Relaxed structures: P63/mmc Sr(0001) on Fm-3m MgO(100)

5 cells of Sr(0001) on 9 of MgO(100), with [11-20] along [001]; the film is strained by +1.7% and −2.1% in the plane and +0.1% along its normal. The learned potential PET-MAD placed the film on the substrate, for up to three pairs of terminations. DFT then relaxed up to 6 Å on each side of the interface, with the rest of the substrate held and the rest of the film rigid, and the same atoms of each slab alone.

The strained slab of P63/mmc Sr(0001) alone (Sr20), relaxed in r2SCAN+rVV10:
20
Lattice="2.9591 2.9591 0 -14.7953 11.8363 0 0 0 24" pbc="T T F"
Sr 1.427 1.518 6.796
Sr -2.715 2.702 6.796
Sr -3.899 6.844 6.796
Sr -8.042 8.028 6.796
Sr -9.226 12.171 6.796
Sr -0.295 3.228 10.24
Sr -4.438 4.412 10.24
Sr -5.621 8.555 10.24
Sr -9.764 9.738 10.24
Sr -10.947 13.881 10.24
Sr 1.374 1.563 13.758
Sr -2.769 2.747 13.758
Sr -3.952 6.889 13.758
Sr -8.095 8.073 13.758
Sr -9.279 12.216 13.758
Sr -0.334 3.276 17.204
Sr -4.477 4.46 17.204
Sr -5.66 8.602 17.204
Sr -9.803 9.786 17.204
Sr -10.987 13.929 17.204
